Relaxed surfaces of TaY5N6 (C2/m)

Miller indices refer to the conventional cell with roughly a = 5.9 Å, b = 10.1 Å, c = 5.9 Å, beta = 109.5°. A slab's termination, or an adsorbate's site, needn't be the most stable one. Unless it was free, the lattice is the bulk crystal's, which may come from another functional.

A (131) slab (30 N, 5 Ta and 25 Y atoms), relaxed in r2SCAN:
60
Lattice="7.5531 0 0 3.0165 9.072 0 0 0 25.1909" pbc="T T F"
Y 1.88 1.921 7.844
Y 6.421 7.903 7.836
N 4.124 8.679 7.803
Y 6.413 0.387 7.859
N 7.224 2.828 7.891
Y 4.978 3.41 7.858
N 2.408 4.237 7.85
N 5.893 5.582 7.873
Y 3.322 6.408 7.874
N 8.62 6.971 7.862
N 4.166 1.144 8.015
Ta 7.93 4.912 8.114
N 6.287 0.424 10.133
N 7.923 4.915 10.069
Ta 4.135 1.138 10.209
N 2.04 1.841 10.155
N 4.878 3.27 10.15
N 6.448 8.073 10.154
Y 4.154 8.695 10.213
Y 7.172 2.61 10.275
Y 2.68 4.142 10.252
Y 5.62 5.687 10.253
N 3.394 6.424 10.273
Y 8.698 7.218 10.258
N 4.144 1.135 12.406
Y 6.414 0.381 12.596
Y 1.887 1.889 12.595
Y 4.913 3.397 12.595
N 2.678 4.315 12.606
Y 7.922 4.911 12.619
N 5.532 5.717 12.594
Ta 3.395 6.425 12.595
N 8.811 7.133 12.597
Y 6.421 7.939 12.572
N 4.112 8.535 12.585
N 7.183 2.643 12.785
Y 4.155 1.167 14.916
Y 5.646 5.632 14.933
N 3.397 6.425 14.918
Y 8.724 7.163 14.938
Y 4.111 8.707 14.939
N 6.449 0.508 15.041
N 1.734 1.937 15.035
Ta 7.192 2.64 14.982
Y 2.637 4.155 14.978
N 7.896 4.776 15.037
N 5.04 3.354 15.058
N 6.42 7.935 15.122
Ta 6.413 7.937 17.077
N 7.161 2.634 17.176
Y 6.349 0.368 17.333
N 4.103 0.95 17.3
Y 1.894 1.857 17.347
Y 4.914 3.391 17.332
N 5.723 5.879 17.329
Y 3.469 6.442 17.317
N 8.45 7.268 17.318
N 4.383 8.613 17.341
N 2.667 4.171 17.388
Y 7.922 4.947 17.355

A (131) slab with N8Ta2Y4 beyond the crystal's formula (56 N, 10 Ta and 44 Y atoms), relaxed in r2SCAN:
110
Lattice="7.5531 0 0 -1.5201 18.1439 0 0 0 25.1909" pbc="T T F"
Y 6.4 0.343 7.842
Y 1.933 1.766 7.835
Y 4.847 3.462 7.755
N 2.326 4.041 7.789
N 6.162 5.313 7.774
Y 4.921 11.189 7.798
Y 0.566 12.397 7.828
Y 1.902 16.947 7.849
N -0.403 17.688 7.797
N 7.192 2.614 7.88
N 2.811 12.107 7.903
N 5.477 13.307 7.869
N 1.375 14.656 7.896
Y -1.183 15.458 7.874
N 4.11 16.066 7.858
N 4.181 1.106 7.997
Ta 0.321 4.443 8.044
N -0.516 10.422 8.133
Ta 3.384 14.029 8.151
N 0.375 4.86 10.016
Y 5.678 5.798 9.992
Ta -0.397 10.108 9.997
N 6.28 0.403 10.14
N 4.854 3.276 10.073
Y 2.688 4.208 10.142
N 4.984 10.879 10.114
N 0.381 12.361 10.143
N 3.4 13.986 10.106
Ta 4.134 1.143 10.176
N 2.063 1.818 10.171
Y 1.143 7.266 10.217
Y 2.612 11.605 10.226
N 1.917 17.136 10.163
Y -0.382 17.736 10.223
Y 7.139 2.55 10.27
N 6.461 8.12 10.265
Y 4.143 8.673 10.311
N 1.706 9.45 10.269
Y 5.725 13.205 10.269
Y 1.09 14.746 10.269
N -1.134 15.475 10.269
Y 4.174 16.29 10.274
N 3.412 6.466 10.484
N 4.144 1.15 12.433
Y 4.934 3.416 12.516
Y 6.41 0.406 12.596
Y 1.885 1.893 12.569
N 7.188 2.648 12.637
N 2.675 4.298 12.602
Y 0.35 4.91 12.561
N 5.532 5.729 12.617
Ta 3.395 6.425 12.595
N 1.258 7.121 12.574
Y 6.44 7.939 12.63
N 4.116 8.552 12.589
N -0.398 10.202 12.554
Y 4.905 10.956 12.622
Y 0.38 12.444 12.595
N 5.689 13.36 12.603
Y 3.384 13.968 12.619
N 0.998 14.786 12.59
Ta -1.141 15.497 12.595
N 4.273 16.207 12.601
Y 1.886 17.026 12.572
N -0.419 17.633 12.588
Y 1.856 9.434 12.675
N 2.647 11.7 12.758
N 3.378 6.384 14.707
N 5.084 3.4 14.922
Y 2.647 4.177 14.88
N 0.33 4.729 14.926
Y -0.349 10.299 14.921
Y 1.096 14.704 14.917
N -1.149 15.519 14.922
Y 4.181 16.248 14.922
Y -0.455 17.789 14.922
N 6.41 0.489 15.048
Y 4.178 1.245 14.965
Y 5.647 5.583 14.974
Y 4.103 8.642 15.049
N 4.728 11.032 15.02
Ta 2.656 11.707 15.015
Y 5.652 13.258 14.968
N 3.353 13.857 15.028
N 1.806 1.971 15.077
N 1.936 9.574 15.118
N 0.51 12.447 15.051
N 1.87 17.007 15.084
Ta 7.187 2.742 15.194
Y 1.112 7.051 15.199
N 6.416 7.989 15.175
Ta 1.886 16.965 17.04
N 7.307 2.427 17.058
Ta 6.47 8.407 17.147
N 2.61 11.744 17.194
N 3.979 0.743 17.288
N -0.402 10.235 17.311
Y 0.39 12.507 17.349
Y 3.368 14.047 17.342
N 1.16 14.928 17.333
Y -1.1 15.536 17.317
N 3.895 16.338 17.295
N -0.206 17.686 17.322
Y 6.224 0.453 17.363
Y 1.869 1.661 17.393
N 0.628 7.536 17.417
N 4.464 8.809 17.402
Y 1.943 9.387 17.436
Y 4.857 11.084 17.356
N 5.674 13.306 17.394

A (131) slab with N6Ta2Y4 beyond the crystal's formula (54 N, 10 Ta and 44 Y atoms), relaxed in r2SCAN:
108
Lattice="7.5531 0 0 -1.5201 18.1439 0 0 0 25.1909" pbc="T T F"
Y 1.928 1.765 7.847
Y 4.847 3.459 7.776
N 2.318 4.039 7.807
N 6.156 5.302 7.8
Y 4.84 11.209 7.768
Y 0.601 12.484 7.809
N -0.413 17.698 7.823
Y 6.39 0.345 7.86
N 7.185 2.609 7.92
N 2.81 12.115 7.89
N 5.429 13.331 7.888
N 1.316 14.654 7.891
Y -1.188 15.467 7.882
N 4.094 16.083 7.861
Y 1.892 16.941 7.85
N 4.171 1.109 8.021
Ta 0.317 4.439 8.07
Ta 3.42 14.046 8.158
N 0.375 4.87 10.038
Y 5.673 5.794 10.009
N 6.278 0.401 10.149
N 4.856 3.286 10.09
N 4.994 10.886 10.081
N 0.387 12.363 10.124
N 3.401 13.99 10.112
Ta 4.118 1.135 10.201
N 2.065 1.816 10.175
Y 2.683 4.202 10.155
Y 1.154 7.251 10.218
Y 2.612 11.622 10.223
N 1.913 17.142 10.17
Y -0.384 17.743 10.235
Y 7.14 2.555 10.313
N 6.495 8.137 10.291
Y 4.167 8.685 10.282
N 1.652 9.472 10.281
Y 5.729 13.186 10.254
Y 1.09 14.755 10.266
N -1.136 15.479 10.284
Y 4.172 16.292 10.281
Ta -0.34 10.062 10.384
N 3.412 6.472 10.485
N 4.152 1.142 12.414
N -0.399 10.208 12.438
Y 4.892 3.426 12.511
Y 0.365 4.94 12.538
Y 6.405 0.373 12.613
Y 1.909 1.887 12.592
N 2.67 4.292 12.608
N 5.525 5.722 12.612
Ta 3.395 6.425 12.595
N 1.265 7.128 12.579
N 4.12 8.557 12.583
Y 4.881 10.963 12.599
Y 0.386 12.477 12.578
N 5.694 13.374 12.599
Y 3.389 13.975 12.608
N 0.995 14.794 12.596
Ta -1.141 15.497 12.595
N 4.275 16.2 12.595
Y 1.881 17.019 12.583
N -0.424 17.62 12.592
Y 6.425 7.91 12.653
Y 1.898 9.423 12.68
N 7.19 2.642 12.753
N 2.638 11.708 12.777
N 3.379 6.378 14.706
Ta 7.131 2.788 14.807
N 5.138 3.378 14.91
Y 2.624 4.165 14.909
N 0.295 4.712 14.9
Y -0.35 10.295 14.878
Y 1.098 14.701 14.91
N -1.147 15.515 14.907
Y 4.18 16.238 14.925
Y -0.459 17.807 14.937
Y 4.178 1.228 14.968
Y 5.637 5.599 14.973
Y 4.108 8.648 15.036
N 4.725 11.034 15.016
Ta 2.672 11.715 14.99
N 0.512 12.449 15.042
Y 5.654 13.251 14.956
N 3.357 13.852 15.021
N 6.403 0.487 15.067
N 1.796 1.964 15.11
N 1.934 9.564 15.101
N 1.869 17.004 15.079
Y 1.117 7.056 15.181
N 6.415 7.98 15.153
Ta 1.85 16.947 17.033
Ta 6.473 8.411 17.121
N 2.619 11.741 17.17
N 3.98 0.735 17.301
N -0.395 10.241 17.271
Y 4.863 11.085 17.344
Y 0.4 12.504 17.331
Y 3.378 14.053 17.341
N 1.176 14.911 17.33
Y -1.095 15.527 17.308
N 3.954 16.34 17.3
N -0.159 17.663 17.303
Y 6.189 0.366 17.382
Y 1.95 1.641 17.423
N 0.634 7.548 17.391
N 4.472 8.81 17.384
Y 1.944 9.391 17.415
N 5.683 13.296 17.368
